Relaxed crystal structures

Ni2Cr2Se5 (I4/mmm), relaxed in r2SCAN+rVV10:
{"group": "I4/mmm", "cell": {"a": 3.589, "c": 26.388}, "sites": [["Ni", "4d", 0, 0.5, 0.25], ["Cr", "4e", 0, 0, 0.0903], ["Se", "2a", 0, 0, 0], ["Se", "4e", 0, 0, 0.1938], ["Se", "4e", 0, 0, 0.3947]]}

Ni2Cr2Se5 (C2/m), relaxed in r2SCAN+rVV10:
{"group": "C2/m", "cell": {"a": 13.083, "b": 3.646, "c": 13.631, "beta": 94.56}, "sites": [["Ni", "2a", 0, 0, 0], ["Ni", "2c", 0, 0, 0.5], ["Ni", "4i", 0.2011, 0, 0.1034], ["Cr", "4i", 0.5913, 0, 0.8002], ["Cr", "4i", 0.2129, 0, 0.5934], ["Se", "4i", 0.0334, 0, 0.179], ["Se", "4i", 0.6369, 0, 0.9876], ["Se", "4i", 0.2289, 0, 0.7819], ["Se", "4i", 0.4247, 0, 0.3849], ["Se", "4i", 0.8408, 0, 0.5873]]}

Ni2Cr2Se5 (C2/c), relaxed in r2SCAN+rVV10:
{"group": "C2/c", "cell": {"a": 11.913, "b": 6.312, "c": 9.202, "beta": 110.3}, "sites": [["Cr", "8f", 0.8077, -0.0027, 0.0987], ["Ni", "8f", 0.5992, 0.0156, 0.193], ["Se", "8f", 0.8949, 0.3416, 0.0552], ["Se", "8f", 0.6991, 0.674, 0.1499], ["Se", "4e", 0, 0.8277, 0.25]]}

Ni2Cr2Se5 (C2/m), relaxed in r2SCAN+rVV10:
{"group": "C2/m", "cell": {"a": 13.016, "b": 3.642, "c": 13.809, "beta": 93.9}, "sites": [["Ni", "4i", 0.5929, 0, 0.8027], ["Ni", "4i", 0.6008, 0, 0.3037], ["Cr", "4i", 0.1952, 0, 0.0914], ["Cr", "4i", 0.1919, 0, 0.603], ["Se", "4i", 0.0374, 0, 0.1897], ["Se", "4i", 0.6324, 0, 0.9819], ["Se", "4i", 0.2353, 0, 0.7882], ["Se", "4i", 0.4337, 0, 0.3781], ["Se", "4i", 0.8291, 0, 0.5806]]}

Ni2Cr2Se5 (P63/mmc), relaxed in r2SCAN+rVV10:
{"group": "P6_3/mmc", "cell": {"a": 3.622, "c": 28.844}, "sites": [["Ni", "4e", 0, 0, 0.2015], ["Cr", "4e", 0, 0, 0.0981], ["Se", "2c", "1/3", "2/3", 0.25], ["Se", "4f", "1/3", "2/3", 0.6535], ["Se", "4f", "1/3", "2/3", 0.0523]]}

Ni2Cr2Se5 (P3), relaxed in r2SCAN+rVV10:
{"group": "P3", "cell": {"a": 6.301, "c": 28.512}, "sites": [["Cr", "1a", 0, 0, 0.9874], ["Cr", "1b", "1/3", "2/3", -0.004], ["Cr", "1c", "2/3", "1/3", -0.0038], ["Cr", "1a", 0, 0, 0.0956], ["Cr", "1a", 0, 0, 0.2036], ["Cr", "1b", "1/3", "2/3", 0.1931], ["Cr", "1c", "2/3", "1/3", 0.1984], ["Cr", "1b", "1/3", "2/3", 0.3002], ["Cr", "1a", 0, 0, 0.4013], ["Cr", "1b", "1/3", "2/3", 0.4091], ["Cr", "1c", "2/3", "1/3", 0.4014], ["Cr", "1c", "2/3", "1/3", 0.5075], ["Ni", "1a", 0, 0, 0.508], ["Ni", "1a", 0, 0, 0.6047], ["Ni", "1b", "1/3", "2/3", 0.5997], ["Ni", "1c", "2/3", "1/3", 0.6067], ["Ni", "1a", 0, 0, 0.6997], ["Ni", "1b", "1/3", "2/3", 0.7012], ["Ni", "1c", "2/3", "1/3", 0.7008], ["Ni", "1a", 0, 0, 0.8003], ["Ni", "1b", "1/3", "2/3", 0.7957], ["Ni", "1c", "2/3", "1/3", 0.7961], ["Ni", "1b", "1/3", "2/3", 0.8914], ["Ni", "1c", "2/3", "1/3", 0.8912], ["Se", "3d", 0.3224, -0.0008, 0.0426], ["Se", "3d", 0.6805, 0.0076, 0.1492], ["Se", "3d", 0.3407, -0.0058, 0.2481], ["Se", "3d", 0.6562, -0.0109, 0.3552], ["Se", "3d", 0.3321, 0.0067, 0.4547], ["Se", "3d", 0.6699, 0.0054, 0.5558], ["Se", "3d", 0.3328, -0.0075, 0.6522], ["Se", "3d", 0.6737, 0.0019, 0.7481], ["Se", "3d", 0.3367, -0.0008, 0.8434], ["Se", "3d", 0.6584, 0.0005, 0.9434]]}

Ni2Cr2Se5 (C2/m), relaxed in r2SCAN+rVV10:
{"group": "C2/m", "cell": {"a": 12.934, "b": 3.632, "c": 13.828, "beta": 94.01}, "sites": [["Ni", "2a", 0, 0, 0], ["Ni", "2c", 0, 0, 0.5], ["Ni", "4i", 0.1913, 0, 0.1052], ["Cr", "4i", 0.5988, 0, 0.7913], ["Cr", "4i", 0.2052, 0, 0.6102], ["Se", "4i", 0.1693, 0, 0.9149], ["Se", "4i", 0.772, 0, 0.7194], ["Se", "4i", 0.3639, 0, 0.5112], ["Se", "4i", 0.5621, 0, 0.1148], ["Se", "4i", 0.9669, 0, 0.3185]]}

Ni2Cr2Se5 (C2/m), relaxed in r2SCAN+rVV10:
{"group": "C2/m", "cell": {"a": 13.07, "b": 3.636, "c": 27.276, "beta": 94.71}, "sites": [["Ni", "2a", 0, 0, 0], ["Ni", "4i", 0.1957, 0, 0.0503], ["Ni", "4i", 0.3956, 0, 0.101], ["Ni", "4i", 0.1976, 0, 0.302], ["Ni", "2c", 0, 0, 0.5], ["Cr", "4i", 0.6045, 0, 0.1506], ["Cr", "4i", 0.9823, 0, 0.2541], ["Cr", "4i", 0.4081, 0, 0.3479], ["Cr", "4i", 0.7872, 0, 0.4529], ["Se", "4i", 0.1701, 0, 0.9578], ["Se", "4i", 0.2296, 0, 0.1399], ["Se", "4i", 0.5601, 0, 0.0573], ["Se", "4i", 0.6201, 0, 0.243], ["Se", "4i", 0.9666, 0, 0.1592], ["Se", "4i", 0.0363, 0, 0.3432], ["Se", "4i", 0.3544, 0, 0.2564], ["Se", "4i", 0.424, 0, 0.4417], ["Se", "4i", 0.7711, 0, 0.3587], ["Se", "4i", 0.8407, 0, 0.5431]]}

Ni2Cr2Se5 (C2/m), relaxed in r2SCAN+rVV10:
{"group": "C2/m", "cell": {"a": 12.141, "b": 3.57, "c": 15.668, "beta": 101.5}, "sites": [["Ni", "2a", 0, 0, 0], ["Ni", "2d", 0, 0.5, 0.5], ["Ni", "4i", 0.2988, 0, 0.1024], ["Cr", "4i", 0.4037, 0, 0.7999], ["Cr", "4i", 0.7993, 0, 0.6018], ["Se", "4i", 0.0523, 0, 0.8596], ["Se", "4i", 0.4432, 0, 0.6466], ["Se", "4i", 0.8526, 0, 0.455], ["Se", "4i", 0.2407, 0, 0.2451], ["Se", "4i", 0.6546, 0, 0.0501]]}

Ni2Cr2Se5 (C2/m), relaxed in r2SCAN+rVV10:
{"group": "C2/m", "cell": {"a": 13.034, "b": 3.657, "c": 54.918, "beta": 95.22}, "sites": [["Ni", "2a", 0, 0, 0], ["Ni", "4i", 0.1964, 0, 0.025], ["Ni", "4i", 0.3927, 0, 0.0494], ["Ni", "4i", 0.5905, 0, 0.0748], ["Ni", "4i", 0.791, 0, 0.0997], ["Ni", "4i", 0.5934, 0, 0.1993], ["Ni", "4i", 0.3954, 0, 0.2995], ["Ni", "4i", 0.1978, 0, 0.3998], ["Ni", "2c", 0, 0, 0.5], ["Cr", "4i", 0.0018, 0, 0.1244], ["Cr", "4i", 0.3816, 0, 0.1743], ["Cr", "4i", 0.8047, 0, 0.2243], ["Cr", "4i", 0.184, 0, 0.2745], ["Cr", "4i", 0.6069, 0, 0.3246], ["Cr", "4i", 0.9863, 0, 0.3747], ["Cr", "4i", 0.4092, 0, 0.4248], ["Cr", "4i", 0.7885, 0, 0.475], ["Se", "4i", 0.1697, 0, 0.9794], ["Se", "4i", 0.2244, 0, 0.0705], ["Se", "4i", 0.5631, 0, 0.029], ["Se", "4i", 0.6266, 0, 0.1194], ["Se", "4i", 0.9548, 0, 0.078], ["Se", "4i", 0.0202, 0, 0.1704], ["Se", "4i", 0.363, 0, 0.1281], ["Se", "4i", 0.4311, 0, 0.2198], ["Se", "4i", 0.7554, 0, 0.1788], ["Se", "4i", 0.8227, 0, 0.2707], ["Se", "4i", 0.166, 0, 0.2281], ["Se", "4i", 0.2331, 0, 0.32], ["Se", "4i", 0.5578, 0, 0.279], ["Se", "4i", 0.625, 0, 0.3709], ["Se", "4i", 0.9683, 0, 0.3284], ["Se", "4i", 0.0354, 0, 0.4203], ["Se", "4i", 0.3601, 0, 0.3793], ["Se", "4i", 0.4272, 0, 0.4711], ["Se", "4i", 0.7706, 0, 0.4286], ["Se", "4i", 0.8377, 0, 0.5205]]}

NiCr2Se4 (C2/m), relaxed in r2SCAN+rVV10:
{"group": "C2/m", "cell": {"a": 13.192, "b": 3.621, "c": 6.198, "beta": 119.23}, "sites": [["Ni", "2a", 0, 0, 0], ["Cr", "4i", 0.2597, 0, 0.2392], ["Se", "4i", 0.118, 0, 0.7869], ["Se", "4i", 0.3675, 0, 0.7097]]}

Ni2Cr2Se5 (P21/m), relaxed in r2SCAN+rVV10:
{"group": "P2_1/m", "cell": {"a": 6.319, "b": 3.612, "c": 28.929, "beta": 95.42}, "sites": [["Ni", "2e", 0.1294, 0.25, 0.1242], ["Ni", "2e", 0.2156, 0.25, 0.4011], ["Ni", "2e", 0.7486, 0.25, 0.0922], ["Ni", "2e", 0.7564, 0.25, 0.9978], ["Cr", "2e", 0.197, 0.25, 0.2977], ["Cr", "2e", 0.2365, 0.25, 0.504], ["Cr", "2e", 0.3313, 0.25, 0.694], ["Cr", "2e", 0.3568, 0.25, 0.8022], ["Se", "2e", 0.0531, 0.25, 0.8523], ["Se", "2e", 0.0982, 0.25, 0.0449], ["Se", "2e", 0.4044, 0.25, 0.9562], ["Se", "2e", 0.4852, 0.25, 0.1468], ["Se", "2e", 0.5282, 0.25, 0.3522], ["Se", "2e", 0.6066, 0.25, 0.5477], ["Se", "2e", 0.6636, 0.25, 0.7504], ["Se", "2e", 0.8252, 0.25, 0.2523], ["Se", "2e", 0.9041, 0.25, 0.4491], ["Se", "2e", 0.9609, 0.25, 0.6517]]}
